Relaxed point defects in HgAl4P4Se (R3m)

Each is one defect in a periodic cell, named by the atoms that it adds and removes. Nearby atoms may have rearranged, and its site needn't be the most stable one. Unless it was free, the lattice is the bulk crystal's, which may come from another functional.

One Se vacancy (Al28Hg7P28Se6, charge +2), relaxed in r2SCAN+rVV10:
69
Lattice="-7.823 -6.7749 0 1.9558 -10.1624 0 0 -2.2583 16.3913" pbc="T T T"
Hg -1.729 -9.975 0.031
Hg -2.187 -3.335 0.04
Hg 0.031 -0.292 0.026
Hg -3.763 -13.688 0.088
Hg -5.803 -9.98 0.113
Hg -0.214 -6.787 0.107
P -5.868 -16.958 2.446
P -1.945 -10.147 2.449
P -3.921 -6.777 2.427
P -3.928 -13.542 2.487
P -5.872 -10.175 2.509
P 0.005 -6.766 2.501
P -1.979 -3.385 2.459
Al -5.866 -14.706 3.19
Al -3.888 -11.28 3.198
Al 0 -11.292 3.208
Al -5.861 -7.895 3.22
Al -1.971 -7.901 3.215
Al -3.915 -4.532 3.21
Al -0.025 -4.507 3.206
P -5.871 -14.685 5.558
P -3.905 -11.286 5.563
P -0.003 -11.288 5.568
P -5.868 -7.903 5.579
P -1.967 -7.895 5.576
P -3.919 -4.52 5.571
P -0.01 -4.511 5.567
Al -3.912 -15.811 6.329
Al -5.864 -12.42 6.301
Al -1.949 -12.423 6.32
Al -3.91 -9.034 6.335
Al -0.004 -9.032 6.318
Al -1.959 -5.641 6.331
Al -0.002 -2.258 6.324
P -3.912 -15.807 8.7
P -5.868 -12.418 8.68
P -1.946 -12.417 8.692
P -3.911 -9.032 8.704
P -0.003 -9.032 8.692
P -1.967 -5.633 8.701
P -0.003 -2.269 8.695
Al -5.865 -16.952 9.411
Al -3.898 -13.541 9.411
Al -5.862 -10.162 9.441
Al -1.955 -10.164 9.444
Al -3.907 -6.778 9.448
Al -0.007 -6.768 9.407
Al -1.953 -3.385 9.469
P -5.87 -16.975 11.813
P -3.879 -13.535 11.815
P -1.971 -10.182 11.829
P -5.873 -10.141 11.826
P -3.887 -6.78 11.832
P -0.026 -6.757 11.812
P -1.953 -3.386 11.862
Al -5.862 -14.683 12.089
Al -1.935 -14.709 12.584
Al -3.941 -11.275 12.571
Al -0.028 -11.291 12.584
Al -5.829 -7.888 12.571
Al -1.949 -7.944 12.569
Al 0.024 -4.495 12.574
Se -2.098 -14.556 14.973
Se -3.894 -11.378 14.962
Se 0.207 -11.17 14.968
Se -5.956 -7.88 14.96
Se -1.946 -7.88 14.959
Se -0.009 -4.756 14.958
Hg -3.961 -9.067 16.361

One Se vacancy (Al28Hg7P28Se6, charge -2), relaxed in r2SCAN+rVV10:
69
Lattice="-7.823 -6.7749 0 1.9558 -10.1624 0 0 -2.2583 16.3913" pbc="T T T"
Hg -4.014 -6.828 0.007
Hg -5.971 -10.767 0.063
Hg 0.492 -6.426 0.075
P -3.91 -13.549 2.255
P -5.849 -16.923 2.456
P -5.865 -10.162 2.53
P -1.971 -10.162 2.452
P -3.912 -6.769 2.473
P 0 -6.804 2.541
P -1.96 -3.4 2.451
Al 0.013 -11.287 3.139
Al -3.988 -4.464 3.14
Al -5.775 -14.625 3.17
Al -3.92 -11.391 3.154
Al -5.859 -7.914 3.198
Al -1.953 -7.914 3.206
Al 0.009 -4.542 3.218
P 0.021 -11.289 5.536
P -5.84 -14.688 5.576
P -3.886 -11.305 5.565
P -5.852 -7.906 5.59
P -1.962 -7.917 5.601
P -3.897 -4.52 5.551
P -0.002 -4.53 5.598
Al -3.881 -15.809 6.344
Al -5.844 -12.429 6.333
Al -1.92 -12.426 6.31
Al 0.022 -9.036 6.324
Al -1.954 -5.654 6.347
Al 0.014 -2.274 6.32
Al -3.903 -9.06 6.353
P -3.88 -15.821 8.714
P -5.849 -12.43 8.715
P -1.9 -12.418 8.681
P -3.897 -9.042 8.738
P 0.014 -9.044 8.708
P -1.943 -5.663 8.733
P 0.015 -2.296 8.688
Al -5.846 -16.98 9.429
Al -3.854 -13.542 9.428
Al -5.848 -10.176 9.503
Al -1.934 -10.179 9.503
Al -3.888 -6.786 9.534
Al 0.026 -6.792 9.51
Al -1.929 -3.404 9.513
P -5.85 -17.004 11.759
P -3.843 -13.527 11.758
P -5.86 -10.174 11.879
P -1.948 -10.177 11.883
P -3.895 -6.779 11.91
P 0.037 -6.799 11.889
P -1.922 -3.391 11.896
Al -5.762 -14.737 12.465
Al -1.933 -14.66 12.673
Al -3.909 -11.32 12.651
Al 0.033 -11.282 12.657
Al -5.864 -7.919 12.677
Al -1.93 -7.92 12.684
Al 0.026 -4.539 12.684
Hg -4.996 -15.166 14.775
Se -2.172 -14.619 15.04
Se -4.124 -11.42 15.036
Se 0.11 -11.103 15.04
Se -5.873 -7.641 15.043
Se -1.88 -8.042 15.054
Se -0.012 -4.625 15.053
Hg -1.883 -12.267 16.375
Hg -7.695 -9.1 16.383
Hg -2.181 -5.713 16.375

One Se vacancy (Al28Hg7P28Se6, charge -1, atomic moments summing to 0.5 μB), relaxed in r2SCAN+rVV10:
69
Lattice="-7.823 -6.7749 0 1.9558 -10.1624 0 0 -2.2583 16.3913" pbc="T T T"
Hg -6.006 -10.677 0.013
Hg -1.912 -9.985 0.003
Hg -7.694 -6.862 0.01
Hg -3.988 -6.813 0.025
Hg 0.406 -6.492 0.024
Hg -2.22 -3.45 0.006
P -3.914 -13.553 2.217
P -5.855 -16.93 2.461
P -5.872 -10.186 2.484
P -1.976 -10.162 2.455
P -3.916 -6.767 2.476
P 0.015 -6.789 2.492
P -1.974 -3.398 2.457
Al -3.919 -11.402 3.141
Al -3.999 -4.464 3.144
Al -5.769 -14.629 3.155
Al 0.004 -11.288 3.153
Al -5.863 -7.924 3.182
Al -1.95 -7.91 3.188
Al -0.004 -4.534 3.209
P -3.896 -11.308 5.55
P 0.013 -11.29 5.549
P -5.843 -14.685 5.558
P -5.855 -7.914 5.574
P -1.952 -7.907 5.58
P -3.905 -4.519 5.552
P -0.001 -4.524 5.588
Al -3.889 -15.813 6.334
Al -5.847 -12.432 6.33
Al -1.935 -12.428 6.32
Al -3.897 -9.058 6.331
Al 0.023 -9.032 6.322
Al -1.952 -5.649 6.343
Al 0.012 -2.267 6.328
P -3.882 -15.822 8.712
P -5.847 -12.428 8.715
P -1.917 -12.424 8.699
P -3.889 -9.042 8.718
P 0.019 -9.042 8.709
P -1.933 -5.659 8.733
P 0.018 -2.277 8.703
Al -5.841 -16.959 9.457
Al -3.872 -13.553 9.451
Al -5.842 -10.171 9.49
Al -1.93 -10.177 9.495
Al -3.882 -6.788 9.513
Al 0.036 -6.794 9.51
Al -1.927 -3.399 9.502
P -5.837 -16.983 11.816
P -3.85 -13.541 11.809
P -5.845 -10.177 11.869
P -1.935 -10.179 11.878
P -3.877 -6.783 11.893
P 0.053 -6.803 11.906
P -1.909 -3.395 11.886
Al -5.767 -14.728 12.557
Al -3.894 -11.31 12.648
Al -1.91 -14.67 12.652
Al 0.036 -11.293 12.652
Al -5.839 -7.929 12.658
Al -1.919 -7.924 12.666
Al 0.041 -4.538 12.668
Hg -4.92 -15.209 15.003
Se -2.161 -14.593 15.02
Se -4.12 -11.377 15.035
Se 0.104 -11.157 15.04
Se -1.877 -8.018 15.045
Se -5.877 -7.673 15.026
Se -0.036 -4.633 15.045

One P vacancy (Al28Hg7P27Se7, charge -3), relaxed in r2SCAN+rVV10:
69
Lattice="-7.823 -6.7749 0 1.9558 -10.1624 0 0 -2.2583 16.3913" pbc="T T T"
Hg -3.936 -13.705 0.014
Hg -4.008 -6.652 0.001
Hg -1.796 -3.277 0.02
Hg -1.824 -10.139 0.051
Hg -5.626 -16.821 0.978
P -5.818 -10.251 2.397
P -0.16 -6.741 2.405
P -4.085 -13.716 2.472
P -1.816 -10.253 2.498
P -4.111 -6.791 2.457
P -1.946 -3.184 2.471
Al -6.225 -15.005 3.115
Al -3.867 -11.409 3.1
Al -6.3 -8.004 3.115
Al -2.097 -7.95 3.097
Al -3.928 -4.492 3.1
Al -0.042 -4.473 3.087
Al 0.626 -10.913 3.246
P -5.887 -14.671 5.524
P -3.903 -11.301 5.512
P -5.852 -7.913 5.534
P -1.956 -7.904 5.513
P -3.909 -4.505 5.513
P 0.009 -4.498 5.504
P 0.023 -11.276 5.588
Al -3.918 -15.813 6.256
Al -5.86 -12.425 6.269
Al -1.932 -12.41 6.28
Al -3.899 -9.034 6.279
Al 0.011 -9.031 6.311
Al -1.942 -5.639 6.255
Al 0.02 -2.242 6.315
P -3.904 -15.806 8.65
P -1.946 -5.64 8.643
P -5.862 -12.418 8.662
P -1.953 -12.419 8.672
P -3.896 -9.041 8.668
P -0.005 -9.021 8.692
P 0.014 -2.265 8.698
Al -5.859 -16.932 9.441
Al -3.904 -13.553 9.446
Al -3.895 -6.774 9.422
Al -5.844 -10.171 9.455
Al -1.944 -10.165 9.465
Al 0.008 -6.765 9.451
Al -1.95 -3.391 9.451
P -5.861 -16.937 11.802
P -3.91 -13.549 11.818
P -5.851 -10.172 11.814
P -1.954 -10.159 11.833
P -3.886 -6.761 11.786
P 0.007 -6.777 11.819
P -1.957 -3.395 11.816
Al -5.859 -14.691 12.604
Al -1.952 -14.682 12.615
Al -3.899 -11.295 12.627
Al 0.002 -11.293 12.62
Al -5.827 -7.892 12.569
Al -1.948 -7.898 12.61
Al 0.012 -4.529 12.623
Se -6.015 -7.999 14.894
Se -5.889 -14.672 14.959
Se -1.996 -14.721 14.973
Se 0.201 -11.458 14.959
Se -3.825 -11.275 14.989
Se -1.942 -7.858 14.974
Se 0.026 -4.269 14.959
Hg -5.949 -12.351 16.337
Hg -0.024 -9.247 16.349

One P vacancy (Al28Hg7P27Se7, charge +1), relaxed in r2SCAN+rVV10:
69
Lattice="-7.823 -6.7749 0 1.9558 -10.1624 0 0 -2.2583 16.3913" pbc="T T T"
Hg 1.908 -10.166 1.384
P -3.888 -13.563 2.317
P -5.892 -10.194 2.323
P -1.98 -10.153 2.347
P -0.013 -6.766 2.338
P -3.869 -6.742 2.343
P -1.954 -3.415 2.328
Al -3.931 -11.304 3.113
Al -0.013 -4.504 3.15
Al -5.861 -14.37 3.215
Al -0.249 -11.443 3.204
Al -5.577 -8.067 3.216
Al -1.932 -7.907 3.157
Al -3.914 -4.517 3.155
P -5.865 -14.699 5.522
P -3.916 -11.294 5.494
P 0.023 -11.276 5.513
P -5.886 -7.898 5.519
P -1.967 -7.898 5.526
P -3.902 -4.504 5.52
P -0.004 -4.532 5.516
Al -3.883 -15.798 6.308
Al -5.861 -12.412 6.31
Al -1.958 -12.416 6.304
Al -3.899 -9.05 6.316
Al -0.017 -9.018 6.317
Al -1.957 -5.646 6.326
Al 0.002 -2.29 6.31
P -3.915 -15.814 8.67
P -5.869 -12.42 8.672
P -1.947 -12.412 8.667
P -3.911 -9.04 8.684
P 0.007 -9.025 8.682
P -1.97 -5.647 8.692
P 0.001 -2.262 8.673
Al -3.902 -13.55 9.438
Al -5.863 -16.947 9.468
Al -5.866 -10.166 9.473
Al -1.936 -10.165 9.47
Al -3.921 -6.787 9.477
Al -0.001 -6.763 9.467
Al -1.95 -3.388 9.471
P -5.864 -16.951 11.845
P -3.905 -13.554 11.802
P -5.871 -10.171 11.846
P -1.937 -10.173 11.848
P 0.002 -6.768 11.84
P -1.949 -3.391 11.844
P -3.927 -6.796 11.856
Al -5.858 -14.684 12.564
Al -1.953 -14.689 12.572
Al -3.901 -11.301 12.575
Al -1.948 -7.91 12.576
Al 0.014 -11.305 12.659
Al -5.872 -7.923 12.666
Al 0.005 -4.524 12.653
Se -1.995 -14.704 14.949
Se -5.881 -14.631 14.941
Se -3.855 -11.241 14.958
Se -1.919 -7.904 14.963
Se 0.007 -4.207 15.04
Se 0.267 -11.486 15.062
Se -6.164 -8.089 15.064
Hg -3.937 -15.943 16.229
Hg -5.93 -12.338 16.236
Hg -1.836 -5.585 16.239
Hg -1.878 -12.368 16.269
Hg 0.023 -9.201 16.255
Hg -4.002 -8.879 16.266

One P vacancy (Al28Hg7P27Se7, charge -1), relaxed in r2SCAN+rVV10:
69
Lattice="-7.823 -6.7749 0 1.9558 -10.1624 0 0 -2.2583 16.3913" pbc="T T T"
Hg -3.948 -13.722 0
Hg -1.831 -3.227 0.001
Hg -7.255 -7.126 1.166
P -5.843 -10.244 2.339
P -2.066 -10.188 2.421
P -0.067 -6.727 2.393
P -3.808 -6.648 2.351
P -4.099 -13.774 2.453
P -1.926 -3.097 2.457
Al -5.623 -7.998 3.019
Al -3.981 -11.463 3.126
Al -1.976 -7.902 3.128
Al -3.901 -4.396 3.138
Al -0.056 -4.436 3.111
Al -6.209 -14.987 3.189
Al 0.086 -10.833 3.19
P -5.913 -7.87 5.404
P -3.95 -11.3 5.51
P -1.983 -7.89 5.525
P -3.931 -4.483 5.525
P -0.027 -4.493 5.503
P -5.928 -14.68 5.554
P -0.027 -11.238 5.558
Al -3.939 -15.789 6.263
Al -5.903 -12.416 6.286
Al -1.972 -12.392 6.298
Al -3.943 -9.025 6.252
Al -1.974 -5.627 6.288
Al -0.026 -2.234 6.269
Al -0.034 -9.016 6.373
P -3.93 -9.028 8.645
P -3.925 -15.813 8.651
P -5.883 -12.416 8.664
P -1.967 -12.407 8.676
P -0.022 -9.017 8.731
P -1.972 -5.634 8.668
P -0.004 -2.251 8.655
Al -3.918 -13.551 9.438
Al -5.871 -10.162 9.448
Al -3.921 -6.777 9.446
Al -5.874 -16.941 9.462
Al -1.968 -10.159 9.478
Al -0.01 -6.753 9.467
Al -1.961 -3.378 9.457
P -5.867 -16.956 11.833
P -3.909 -13.557 11.811
P -5.862 -10.17 11.817
P -3.913 -6.787 11.823
P 0.006 -6.77 11.831
P -1.957 -3.394 11.835
P -1.951 -10.166 11.859
Al -5.857 -14.694 12.581
Al -1.955 -14.695 12.604
Al -3.906 -11.302 12.605
Al -5.854 -7.917 12.63
Al -1.944 -7.899 12.601
Al 0.01 -4.524 12.628
Al 0.007 -11.308 12.669
Se -5.877 -14.725 14.944
Se -2.022 -14.746 14.979
Se 0.274 -11.523 15.047
Se -3.823 -11.25 14.977
Se -6.059 -8.063 14.995
Se -1.831 -7.814 14.972
Se 0.049 -4.29 14.989
Hg -5.879 -12.437 16.25
Hg -0.015 -9.293 16.342
Hg -3.888 -8.843 16.266
Hg -1.836 -12.405 16.363

One P vacancy (Al28Hg7P27Se7, charge -2, atomic moments summing to 0.4 μB), relaxed in r2SCAN+rVV10:
69
Lattice="-7.823 -6.7749 0 1.9558 -10.1624 0 0 -2.2583 16.3913" pbc="T T T"
Hg -7.586 -7.122 1.267
P -2.069 -10.182 2.411
P -5.851 -10.144 2.382
P 0.006 -6.761 2.418
P -3.792 -6.659 2.369
P -1.918 -3.125 2.45
P -4.083 -13.75 2.459
Al -5.749 -7.821 3.049
Al -3.999 -11.42 3.111
Al 0.102 -10.834 3.123
Al -1.947 -7.898 3.114
Al -3.891 -4.406 3.123
Al -0.025 -4.448 3.097
Al -6.116 -15.072 3.221
P -3.928 -11.299 5.506
P -0.004 -11.249 5.519
P -5.863 -7.882 5.468
P -1.958 -7.899 5.521
P -3.916 -4.492 5.522
P -0.009 -4.496 5.502
P -5.9 -14.676 5.583
Al -3.919 -15.801 6.281
Al -5.88 -12.414 6.288
Al -1.947 -12.398 6.279
Al -3.918 -9.03 6.263
Al -1.957 -5.635 6.277
Al 0 -2.229 6.262
Al -0.009 -9.032 6.351
P -3.909 -15.814 8.668
P -5.873 -12.415 8.667
P -1.962 -12.41 8.664
P -3.908 -9.035 8.656
P -0.012 -9.032 8.715
P -1.963 -5.641 8.661
P 0 -2.253 8.653
Al -3.91 -13.552 9.442
Al -5.861 -10.159 9.442
Al -0.001 -6.768 9.448
Al -1.96 -3.383 9.444
Al -5.863 -16.942 9.463
Al -1.958 -10.166 9.477
Al -3.908 -6.785 9.455
P -5.868 -16.957 11.831
P -3.913 -13.559 11.812
P -5.869 -10.172 11.804
P -1.961 -10.172 11.848
P -3.912 -6.791 11.83
P 0.001 -6.796 11.806
P -1.966 -3.4 11.813
Al -5.861 -14.698 12.596
Al -1.958 -14.695 12.61
Al -3.918 -11.303 12.609
Al -0.005 -11.309 12.649
Al -5.858 -7.921 12.643
Al -1.946 -7.909 12.611
Al 0.001 -4.551 12.59
Se 0.027 -4.292 14.923
Se -2.03 -14.757 14.978
Se -5.877 -14.671 14.957
Se 0.247 -11.505 15.004
Se -3.833 -11.245 14.972
Se -6.103 -8.09 14.996
Se -1.85 -7.842 14.977
Hg -5.923 -12.354 16.3
Hg -3.944 -8.836 16.295
Hg -3.979 -16.011 16.389
Hg -1.836 -12.408 16.354
Hg 0.017 -9.29 16.359
Hg -1.808 -5.492 16.38

One Hg vacancy (Al28Hg6P28Se7, charge -2), relaxed in r2SCAN+rVV10:
69
Lattice="-7.823 -6.7749 0 1.9558 -10.1624 0 0 -2.2583 16.3913" pbc="T T T"
P -5.866 -16.94 2.219
P -3.932 -13.56 2.436
P -1.939 -10.175 2.435
P -5.869 -10.142 2.428
P -3.921 -6.777 2.439
P 0.009 -6.786 2.425
P -1.956 -3.375 2.428
Al -5.868 -14.794 3.126
Al -3.911 -11.292 3.132
Al 0.102 -11.244 3.127
Al -1.95 -7.91 3.143
Al -5.956 -7.849 3.127
Al -3.91 -4.514 3.147
Al 0.005 -4.521 3.137
P -5.869 -14.684 5.535
P -3.915 -11.291 5.535
P 0.005 -11.286 5.536
P -5.871 -7.902 5.536
P -1.955 -7.905 5.543
P -3.913 -4.511 5.547
P -0.002 -4.517 5.54
Al -3.913 -15.813 6.314
Al -5.866 -12.431 6.303
Al -1.945 -12.412 6.303
Al -3.914 -9.032 6.307
Al 0.01 -9.036 6.319
Al -1.954 -5.648 6.314
Al 0.004 -2.255 6.316
P -3.912 -15.81 8.697
P -5.868 -12.419 8.687
P -1.956 -12.419 8.686
P -3.911 -9.038 8.693
P 0.004 -9.031 8.701
P -1.962 -5.645 8.697
P -0.001 -2.262 8.698
Al -5.862 -16.942 9.493
Al -3.907 -13.55 9.475
Al -5.862 -10.167 9.49
Al -1.946 -10.165 9.484
Al -3.912 -6.784 9.486
Al 0.003 -6.772 9.481
Al -1.956 -3.388 9.49
P -3.912 -13.553 11.842
P 0.001 -6.785 11.85
P -5.867 -16.946 11.858
P -5.869 -10.169 11.856
P -1.958 -10.163 11.854
P -3.908 -6.78 11.858
P -1.955 -3.393 11.854
Al -5.862 -14.69 12.635
Al -1.951 -14.683 12.638
Al -3.909 -11.296 12.639
Al -1.949 -7.909 12.643
Al -0.011 -11.293 12.677
Al -5.85 -7.905 12.679
Al 0.003 -4.542 12.674
Se -2.015 -14.717 14.999
Se -5.88 -14.623 14.996
Se 0.267 -11.466 15.017
Se -3.844 -11.267 15.004
Se -6.149 -8.08 15.018
Se -1.946 -7.897 15.013
Se 0 -4.219 15.009
Hg 0.009 -9.235 16.35
Hg -3.959 -16.014 16.368
Hg -1.795 -12.357 16.37
Hg -5.982 -12.296 16.356
Hg -4.069 -8.902 16.373
Hg -1.806 -5.545 16.355

One Hg vacancy (Al28Hg6P28Se7, charge -1, atomic moments summing to 0.7 μB), relaxed in r2SCAN+rVV10:
69
Lattice="-7.823 -6.7749 0 1.9558 -10.1624 0 0 -2.2583 16.3913" pbc="T T T"
Hg -3.977 -13.734 0.001
P -5.865 -16.94 2.207
P -3.931 -13.569 2.448
P -1.936 -10.179 2.444
P -5.865 -10.142 2.437
P -3.924 -6.777 2.446
P 0.009 -6.794 2.433
P -1.945 -3.37 2.442
Al -5.871 -14.804 3.139
Al -3.909 -11.294 3.142
Al 0.111 -11.236 3.14
Al -5.962 -7.843 3.136
Al 0.01 -4.525 3.147
Al -1.954 -7.912 3.153
Al -3.904 -4.514 3.158
P -5.87 -14.685 5.538
P -3.913 -11.291 5.537
P 0.006 -11.285 5.541
P -5.872 -7.9 5.538
P -1.955 -7.904 5.546
P -0.001 -4.517 5.543
P -3.912 -4.511 5.55
Al -3.914 -15.812 6.315
Al -5.865 -12.432 6.3
Al -1.944 -12.412 6.304
Al -3.914 -9.03 6.302
Al 0.009 -9.035 6.322
Al -1.953 -5.648 6.315
Al 0.004 -2.254 6.316
P -3.913 -15.808 8.698
P -5.87 -12.421 8.684
P -1.957 -12.414 8.688
P -3.912 -9.035 8.688
P 0 -9.025 8.705
P -1.964 -5.647 8.699
P -0.003 -2.261 8.698
Al -5.865 -16.939 9.478
Al -3.908 -13.548 9.464
Al -5.862 -10.167 9.467
Al -1.949 -10.16 9.474
Al -3.915 -6.784 9.479
Al 0.001 -6.766 9.48
Al -1.959 -3.389 9.475
P -3.916 -13.549 11.838
P -5.866 -10.168 11.838
P -1.966 -3.388 11.847
P -5.876 -16.94 11.85
P -1.962 -10.155 11.852
P -3.924 -6.783 11.862
P -0.005 -6.765 11.863
Al -5.866 -14.683 12.615
Al -1.959 -14.684 12.617
Al -3.909 -11.293 12.619
Al -1.957 -7.9 12.627
Al 0.004 -4.508 12.647
Al -0.019 -11.289 12.653
Al -5.872 -7.917 12.65
Se -2.013 -14.743 15.001
Se -5.892 -14.636 14.999
Se 0.271 -11.482 15.002
Se -3.814 -11.271 14.999
Se -6.167 -8.116 15.017
Se -1.944 -7.885 15.015
Se 0.042 -4.191 15.019
Hg -1.782 -12.382 16.389
Hg -5.917 -12.298 16.375
Hg 0 -9.251 16.371
Hg -4.062 -8.921 16.388
Hg -1.822 -5.551 16.38

One Al vacancy (Al27Hg7P28Se7, charge -3), relaxed in r2SCAN+rVV10:
69
Lattice="-7.823 -6.7749 0 1.9558 -10.1624 0 0 -2.2583 16.3913" pbc="T T T"
P -5.873 -16.923 2.404
P -3.91 -13.547 2.432
P -5.871 -10.156 2.432
P -1.965 -10.167 2.407
P -3.914 -6.773 2.416
P -0.007 -6.777 2.432
P -1.947 -3.384 2.407
Al -5.866 -14.673 3.185
Al -3.913 -11.291 3.185
Al 0.003 -11.288 3.153
Al -5.873 -7.894 3.158
Al -1.959 -7.913 3.16
Al -3.899 -4.514 3.155
Al 0.006 -4.519 3.182
P 0.001 -11.281 5.538
P -5.871 -7.897 5.545
P -1.958 -7.902 5.546
P -3.921 -4.51 5.539
P -5.87 -14.676 5.564
P -3.915 -11.288 5.564
P -0.002 -4.518 5.558
Al -1.945 -12.416 6.342
Al -3.911 -9.028 6.348
Al -1.962 -5.642 6.34
Al 0 -2.258 6.342
Al -3.911 -15.804 6.365
Al -5.866 -12.422 6.373
Al 0.002 -9.031 6.365
P -3.927 -15.796 8.719
P -5.871 -12.432 8.726
P -1.955 -12.414 8.692
P -3.917 -9.028 8.708
P 0.006 -9.021 8.719
P -1.967 -5.644 8.69
P -0.001 -2.255 8.692
Al -5.872 -10.176 9.503
Al -1.94 -10.157 9.5
Al -3.924 -6.76 9.503
Al -1.953 -3.386 9.496
Al -5.868 -16.949 9.586
Al -3.894 -13.54 9.589
Al -0.017 -6.765 9.586
P -5.873 -16.847 11.886
P -3.978 -13.594 11.89
P -5.844 -10.198 11.86
P -1.94 -10.123 11.856
P -3.962 -6.776 11.858
P 0.064 -6.817 11.887
P -1.953 -3.387 11.855
Al -2.011 -14.627 12.536
Al -3.853 -11.375 12.532
Al 0.077 -11.263 12.531
Al -5.967 -7.909 12.531
Al -1.917 -7.82 12.533
Al -0.008 -4.598 12.532
Se -5.864 -14.688 14.721
Se -1.968 -14.714 14.961
Se -3.976 -11.298 14.955
Se -0.028 -11.25 14.958
Se -1.922 -7.943 14.958
Se -5.844 -7.846 14.953
Se 0.058 -4.509 14.958
Hg -5.86 -19.166 16.318
Hg -1.986 -12.425 16.322
Hg -3.911 -9.035 16.342
Hg -1.921 -5.656 16.322
Hg -4.127 -15.664 16.369
Hg -5.876 -12.707 16.371
Hg 0.236 -8.911 16.369

One Al vacancy (Al27Hg7P28Se7, charge -2, atomic moments summing to 0.6 μB), loosely relaxed in r2SCAN+rVV10:
69
Lattice="-7.823 -6.7749 0 1.9558 -10.1624 0 0 -2.2583 16.3913" pbc="T T T"
P -5.872 -16.929 2.422
P -3.912 -13.545 2.421
P -5.871 -10.17 2.422
P -1.961 -10.167 2.425
P -3.912 -6.775 2.431
P 0.004 -6.769 2.421
P -1.946 -3.386 2.422
Al -5.863 -14.672 3.181
Al -3.914 -11.294 3.187
Al 0.003 -11.292 3.165
Al -5.871 -7.905 3.153
Al -1.95 -7.908 3.156
Al -3.903 -4.512 3.156
Al 0.006 -4.52 3.192
P -0.007 -11.286 5.548
P -5.872 -7.902 5.538
P -1.957 -7.898 5.54
P -3.917 -4.511 5.539
P -5.874 -14.675 5.557
P -3.917 -11.287 5.564
P -0.003 -4.508 5.567
Al -3.912 -15.806 6.335
Al -1.956 -12.421 6.34
Al -3.91 -9.026 6.334
Al -0.002 -9.03 6.346
Al -1.959 -5.641 6.336
Al -0.001 -2.248 6.342
Al -5.868 -12.421 6.357
P -3.92 -15.801 8.693
P -5.884 -12.424 8.712
P -1.969 -12.419 8.7
P -3.92 -9.024 8.698
P -0.011 -9.024 8.704
P -1.967 -5.634 8.693
P -0.008 -2.242 8.702
Al -5.87 -16.922 9.541
Al -3.919 -13.553 9.547
Al -5.875 -10.167 9.481
Al -1.954 -10.162 9.485
Al -3.919 -6.76 9.483
Al -1.959 -3.377 9.484
Al -0.023 -6.769 9.561
P -5.885 -10.173 11.846
P -3.935 -6.757 11.845
P -5.859 -16.869 11.875
P -3.957 -13.59 11.879
P -1.978 -10.151 11.851
P 0.041 -6.824 11.878
P -1.948 -3.349 11.852
Al -1.935 -7.842 12.55
Al -1.988 -14.626 12.567
Al -3.918 -11.351 12.572
Al 0.041 -11.231 12.577
Al -5.918 -7.89 12.57
Al -0.028 -4.596 12.551
Se -5.826 -14.713 14.606
Se -1.942 -14.705 14.985
Se -3.98 -11.314 14.992
Se -0.002 -11.245 14.997
Se -1.913 -7.957 14.973
Se -5.83 -7.858 14.987
Se 0.063 -4.528 14.972
Hg -4.13 -15.65 16.36
Hg -5.882 -12.757 16.362
Hg -1.972 -12.424 16.354
Hg -7.798 -9.035 16.351
Hg -3.89 -9.035 16.372
Hg 0.269 -8.878 16.358
Hg -1.911 -5.671 16.35

One interstitial Se atom (Al28Hg7P28Se8, charge -2), loosely relaxed in r2SCAN+rVV10:
71
Lattice="-7.823 -6.7749 0 1.9558 -10.1624 0 0 -2.2583 16.3913" pbc="T T T"
Hg -4.207 -13.422 0.062
Hg -1.311 -10.157 0.09
Hg -0.038 -7.217 0.116
Hg -5.657 -9.827 0.191
Hg -7.298 -6.608 0.229
P -3.91 -6.78 2.441
P -1.971 -3.396 2.408
P -3.942 -13.577 2.497
P -1.97 -10.179 2.5
P -0.028 -6.812 2.513
P -5.855 -16.944 2.605
P -5.86 -10.139 2.577
Al -3.907 -11.323 3.22
Al -0.035 -11.323 3.211
Al -1.986 -7.933 3.221
Al -3.904 -4.528 3.164
Al -0.035 -4.52 3.152
Al -5.879 -14.687 3.274
Al -5.839 -7.884 3.281
P -3.935 -4.518 5.547
P -0.045 -4.547 5.53
P -5.916 -14.702 5.623
P -3.954 -11.318 5.592
P -0.063 -11.315 5.578
P -5.897 -7.903 5.63
P -2.005 -7.91 5.571
Al -3.922 -15.797 6.346
Al -5.918 -12.448 6.347
Al -3.936 -9.052 6.327
Al -0.068 -9.059 6.343
Al -1.995 -5.661 6.343
Al -0.06 -2.29 6.289
Al -2.01 -12.449 6.382
P -0.123 -2.307 8.62
P -3.954 -15.8 8.686
P -5.964 -12.467 8.694
P -0.11 -9.085 8.692
P -3.967 -9.047 8.652
P -2.025 -5.69 8.706
P -2.075 -12.474 8.753
Al -5.912 -16.972 9.312
Al -5.948 -10.166 9.298
Al -2.076 -10.207 9.515
Al -3.988 -6.814 9.486
Al -0.077 -6.841 9.502
Al -2.057 -3.442 9.489
Al -4.045 -13.584 9.594
P -5.959 -17.009 11.607
P -5.981 -10.173 11.584
P -4.056 -6.831 11.839
P -2.238 -10.25 11.86
P -0.132 -6.892 11.863
P -2.112 -3.483 11.853
P -4.182 -13.647 11.965
Al -0.177 -11.32 12.358
Al -6.041 -8.004 12.499
Al -0.052 -4.579 12.483
Al -2.177 -14.742 12.647
Al -2.106 -7.977 12.627
Al -4.267 -11.384 12.818
Al -6.129 -14.937 12.857
Se -6.373 -11.112 14.313
Se 0.726 -10.302 14.252
Se -5.687 -7.802 14.916
Se -2.252 -14.757 14.975
Se -1.791 -7.767 15.002
Se -3.312 -11.342 15.109
Se -1.279 -3.233 15.164
Se -6.069 -14.352 15.278
Hg -3.723 -9.029 16.348
Hg -1.896 -5.485 16.308
